Relaxed structures: P63mc GaN(11-20) on F-43m AlAs(110)

3 cells of GaN(11-20) on 4 of AlAs(110), with [1-100] along [001]; the film is strained by +3.1% and +2.8% in the plane and −1.5% along its normal. The learned potential PET-MAD placed the film on the substrate, for up to three pairs of terminations. DFT then relaxed up to 6 Å on each side of the interface, with the rest of the substrate held and the rest of the film rigid, and the same atoms of each slab alone.

The interface (36 Al, 36 As, 72 Ga and 72 N atoms), relaxed in r2SCAN+rVV10:
216
Lattice="0 5.6672 0 -16.0292 0 0 0 0 50.4" pbc="T T F"
As -14.03 4.08 7.669
As -10.022 4.08 7.669
As -6.015 4.08 7.669
As -2.008 4.08 7.669
Al -12.025 5.238 8.348
Al -8.018 5.238 8.348
Al -4.011 5.238 8.348
Al -0.003 5.238 8.348
Al -14.025 2.849 9.791
Al -10.018 2.849 9.791
Al -6.01 2.849 9.791
Al -2.003 2.849 9.791
As -12.023 1.425 9.904
As -8.015 1.425 9.904
As -4.008 1.425 9.904
As -0.001 1.425 9.904
As -14.025 4.222 11.867
As -10.017 4.222 11.867
As -6.01 4.222 11.867
As -2.003 4.222 11.867
Al -12.02 5.653 11.907
Al -8.013 5.653 11.907
Al -4.006 5.653 11.907
Al 0.002 5.653 11.907
As -12.022 1.417 13.89
As -8.015 1.417 13.89
As -4.007 1.417 13.89
As 0 1.417 13.89
Al -14.026 2.834 13.89
Al -10.018 2.834 13.89
Al -6.011 2.834 13.89
Al -2.004 2.834 13.89
Al -12.022 0 15.893
Al -8.015 0 15.893
Al -4.007 0 15.893
Al 0 0 15.893
As -14.026 4.25 15.893
As -10.018 4.25 15.893
As -6.011 4.25 15.893
As -2.004 4.25 15.893
As -12.022 1.417 17.897
As -8.015 1.417 17.897
As -4.007 1.417 17.897
As 0 1.417 17.897
Al -14.026 2.834 17.897
Al -10.018 2.834 17.897
Al -6.011 2.834 17.897
Al -2.004 2.834 17.897
As -14.016 4.367 19.783
Al -4.025 5.595 19.847
Al -11.963 0.023 19.936
Al -8.037 0.009 19.93
Al -0.014 0.043 19.949
As -10.028 4.212 19.94
As -6.037 4.239 19.913
As -1.965 4.241 19.863
Al -13.946 2.789 21.567
As -4.032 1.353 21.796
Al -2.067 2.744 21.776
As -8.031 1.485 21.89
Al -5.997 2.804 21.928
As -12.018 1.365 22.017
As -15.907 1.377 22.106
Al -10.016 2.938 22.067
As -2.295 4.298 23.591
Al -13.774 0.639 23.674
As -13.899 3.96 23.671
As -5.919 4.27 23.927
Al -7.871 0.249 23.989
Al -4.008 0.312 23.999
As -9.743 4.368 24.006
Al -0.161 3.485 24.066
N -14.023 1.017 25.499
Ga -5.673 1.346 25.472
Ga -10.532 0.849 25.634
N -8.577 1.109 25.571
N -3.417 1.138 25.57
Ga -2.653 2.885 25.564
Ga -8.268 3.057 25.563
N -6.256 3.257 25.553
N -0.614 2.748 25.7
Ga -13.181 2.823 25.703
Ga -15.883 1.064 25.876
N -11.375 2.516 25.858
Ga -13.277 0.014 27.102
Ga -2.734 0.11 27.057
N -6.044 0.223 27.143
N -3.372 3.917 27.087
Ga -5.389 4.042 27.114
N -0.686 5.646 27.148
Ga -8.004 0.115 27.179
Ga -10.682 3.727 27.166
Ga -15.97 3.827 27.197
N -14.005 3.852 27.158
N -8.722 3.934 27.233
N -11.335 5.57 27.161
Ga -16.025 1.016 28.749
N -14.028 1.016 28.654
Ga -10.691 0.991 28.709
N -8.702 1.077 28.725
Ga -5.334 1.116 28.692
N -3.331 1.067 28.68
Ga -13.322 2.878 28.733
Ga -8.006 2.932 28.721
Ga -2.694 2.933 28.674
N -0.678 2.872 28.719
N -6.008 2.977 28.673
N -11.36 2.837 28.788
N -11.364 0.037 30.28
N -0.678 0.046 30.273
Ga -13.349 0.06 30.262
Ga -8.007 0.087 30.269
N -6.007 0.098 30.256
Ga -2.683 0.087 30.251
Ga -16.027 3.856 30.28
N -14.041 3.87 30.268
Ga -10.667 3.855 30.285
N -8.677 3.896 30.291
Ga -5.345 3.899 30.266
N -3.341 3.89 30.259
Ga -16.026 1.032 31.831
N -14.028 1.047 31.831
Ga -10.683 1.032 31.831
N -8.685 1.047 31.831
Ga -5.34 1.032 31.831
N -3.341 1.047 31.831
Ga -13.353 2.909 31.832
N -11.356 2.894 31.831
Ga -8.01 2.909 31.832
N -6.013 2.894 31.831
Ga -2.667 2.909 31.832
N -0.67 2.894 31.831
Ga -13.353 0.075 33.4
N -11.356 0.061 33.399
Ga -8.01 0.075 33.4
N -6.013 0.061 33.399
Ga -2.667 0.075 33.4
N -0.67 0.061 33.399
Ga -16.026 3.865 33.399
N -14.028 3.88 33.399
Ga -10.683 3.865 33.399
N -8.685 3.88 33.399
Ga -5.34 3.865 33.399
N -3.341 3.88 33.399
Ga -16.026 1.032 34.967
N -14.028 1.047 34.967
Ga -10.683 1.032 34.967
N -8.685 1.047 34.967
Ga -5.34 1.032 34.967
N -3.341 1.047 34.967
Ga -13.353 2.909 34.968
N -11.356 2.894 34.967
Ga -8.01 2.909 34.968
N -6.013 2.894 34.967
Ga -2.667 2.909 34.968
N -0.67 2.894 34.967
Ga -13.353 0.075 36.535
N -11.356 0.061 36.535
Ga -8.01 0.075 36.535
N -6.013 0.061 36.535
Ga -2.667 0.075 36.535
N -0.67 0.061 36.535
Ga -16.026 3.865 36.535
N -14.028 3.88 36.535
Ga -10.683 3.865 36.535
N -8.685 3.88 36.535
Ga -5.34 3.865 36.535
N -3.341 3.88 36.535
Ga -16.026 1.032 38.103
N -14.028 1.047 38.103
Ga -10.683 1.032 38.103
N -8.685 1.047 38.103
Ga -5.34 1.032 38.103
N -3.341 1.047 38.103
Ga -13.353 2.909 38.103
N -11.356 2.894 38.103
Ga -8.01 2.909 38.103
N -6.013 2.894 38.103
Ga -2.667 2.909 38.103
N -0.67 2.894 38.103
Ga -13.348 0.069 39.641
Ga -8.005 0.069 39.641
Ga -2.662 0.069 39.641
Ga -16.019 3.872 39.641
Ga -10.676 3.872 39.641
Ga -5.333 3.872 39.641
N -11.35 0.071 39.669
N -6.007 0.071 39.669
N -0.664 0.071 39.669
N -14.021 3.87 39.669
N -8.678 3.87 39.669
N -3.335 3.87 39.669
N -14.033 1.049 41.252
N -8.69 1.049 41.252
N -3.347 1.049 41.252
Ga -16.026 1.053 41.284
Ga -10.683 1.053 41.284
Ga -5.34 1.053 41.284
Ga -13.354 2.887 41.285
N -11.362 2.891 41.251
Ga -8.011 2.887 41.285
N -6.019 2.891 41.251
Ga -2.668 2.887 41.285
N -0.676 2.891 41.251
Ga -15.896 4.073 42.546
Ga -10.553 4.073 42.546
Ga -5.21 4.073 42.546
Ga -13.224 5.533 42.546
Ga -7.881 5.533 42.546
Ga -2.538 5.533 42.546
N -11.404 0.043 42.756
N -6.061 0.043 42.756
N -0.718 0.043 42.756
N -14.075 3.896 42.755
N -8.732 3.896 42.755
N -3.389 3.896 42.755

The strained slab of P63mc GaN(11-20) alone (72 Ga and 72 N atoms), relaxed in r2SCAN+rVV10:
144
Lattice="0 5.6672 0 -16.0292 0 0 0 0 30.24" pbc="T T F"
N -14.11 0.942 6.553
N -8.767 0.942 6.553
N -3.424 0.942 6.553
N -11.438 2.749 6.554
N -6.095 2.749 6.553
N -0.752 2.749 6.554
Ga -15.931 1.112 6.755
Ga -10.588 1.112 6.755
Ga -5.245 1.112 6.755
Ga -13.26 2.58 6.755
Ga -7.917 2.58 6.755
Ga -2.574 2.58 6.755
Ga -10.72 3.761 8.02
Ga -5.377 3.761 8.02
Ga -0.034 3.761 8.02
Ga -13.392 5.598 8.02
Ga -8.049 5.598 8.02
Ga -2.706 5.598 8.02
N -14.072 3.761 8.055
N -8.729 3.761 8.055
N -3.386 3.761 8.055
N -11.401 5.598 8.055
N -6.058 5.598 8.055
N -0.715 5.598 8.055
N -14.058 0.913 9.641
N -8.715 0.913 9.641
N -3.372 0.913 9.641
N -11.387 2.779 9.641
N -6.044 2.779 9.641
N -0.701 2.779 9.641
Ga -10.713 0.913 9.659
Ga -5.37 0.913 9.659
Ga -0.027 0.913 9.659
Ga -13.385 2.779 9.659
Ga -8.042 2.779 9.659
Ga -2.699 2.779 9.659
Ga -10.716 3.74 11.198
Ga -5.373 3.74 11.198
Ga -0.03 3.74 11.198
N -14.064 3.759 11.204
N -8.721 3.759 11.204
N -3.377 3.759 11.204
Ga -13.388 5.619 11.199
N -11.392 5.6 11.204
Ga -8.045 5.619 11.199
N -6.049 5.6 11.204
Ga -2.702 5.619 11.199
N -0.706 5.6 11.204
N -14.061 0.922 12.766
Ga -10.716 0.907 12.766
N -8.718 0.922 12.766
Ga -5.372 0.907 12.766
N -3.374 0.922 12.766
Ga -0.029 0.907 12.766
Ga -13.386 2.785 12.766
N -11.389 2.77 12.766
Ga -8.043 2.785 12.766
N -6.046 2.77 12.766
Ga -2.7 2.785 12.766
N -0.703 2.77 12.766
Ga -10.716 3.741 14.334
Ga -5.372 3.741 14.334
Ga -0.029 3.741 14.334
N -14.061 3.756 14.334
N -8.718 3.756 14.334
N -3.374 3.756 14.334
Ga -13.386 5.618 14.334
N -11.389 5.603 14.334
Ga -8.043 5.618 14.334
N -6.046 5.603 14.334
Ga -2.7 5.618 14.334
N -0.703 5.603 14.334
N -14.061 0.922 15.902
Ga -10.716 0.907 15.901
N -8.718 0.922 15.902
Ga -5.372 0.907 15.901
N -3.374 0.922 15.902
Ga -0.029 0.907 15.901
Ga -13.386 2.785 15.902
N -11.389 2.77 15.901
Ga -8.043 2.785 15.902
N -6.046 2.77 15.901
Ga -2.7 2.785 15.902
N -0.703 2.77 15.901
Ga -10.716 3.741 17.469
Ga -5.372 3.741 17.469
Ga -0.029 3.741 17.469
N -14.061 3.756 17.469
N -8.718 3.756 17.469
N -3.374 3.756 17.469
Ga -13.386 5.618 17.47
N -11.389 5.603 17.469
Ga -8.043 5.618 17.47
N -6.046 5.603 17.469
Ga -2.7 5.618 17.47
N -0.703 5.603 17.469
N -14.061 0.922 19.037
Ga -10.716 0.907 19.037
N -8.718 0.922 19.037
Ga -5.372 0.907 19.037
N -3.374 0.922 19.037
Ga -0.029 0.907 19.037
Ga -13.386 2.785 19.038
N -11.389 2.77 19.037
Ga -8.043 2.785 19.038
N -6.046 2.77 19.037
Ga -2.7 2.785 19.038
N -0.703 2.77 19.037
N -14.054 3.746 20.604
Ga -10.709 3.748 20.576
N -8.711 3.746 20.604
Ga -5.366 3.748 20.576
N -3.368 3.746 20.604
Ga -0.023 3.748 20.576
Ga -13.381 5.612 20.576
N -11.383 5.614 20.604
Ga -8.037 5.612 20.576
N -6.04 5.614 20.604
Ga -2.695 5.612 20.576
N -0.697 5.614 20.604
N -14.066 0.924 22.186
Ga -10.716 0.929 22.219
N -8.723 0.924 22.186
Ga -5.373 0.929 22.219
N -3.38 0.924 22.186
Ga -0.029 0.929 22.219
Ga -13.387 2.762 22.219
N -11.395 2.767 22.186
Ga -8.044 2.762 22.219
N -6.052 2.767 22.186
Ga -2.701 2.762 22.219
N -0.709 2.767 22.186
Ga -15.929 3.948 23.48
Ga -10.586 3.948 23.48
Ga -5.243 3.948 23.48
Ga -13.257 5.409 23.48
Ga -7.914 5.409 23.48
Ga -2.571 5.409 23.48
N -14.108 3.772 23.689
N -8.765 3.772 23.689
N -3.422 3.772 23.689
N -11.437 5.585 23.69
N -6.094 5.585 23.69
N -0.751 5.585 23.69
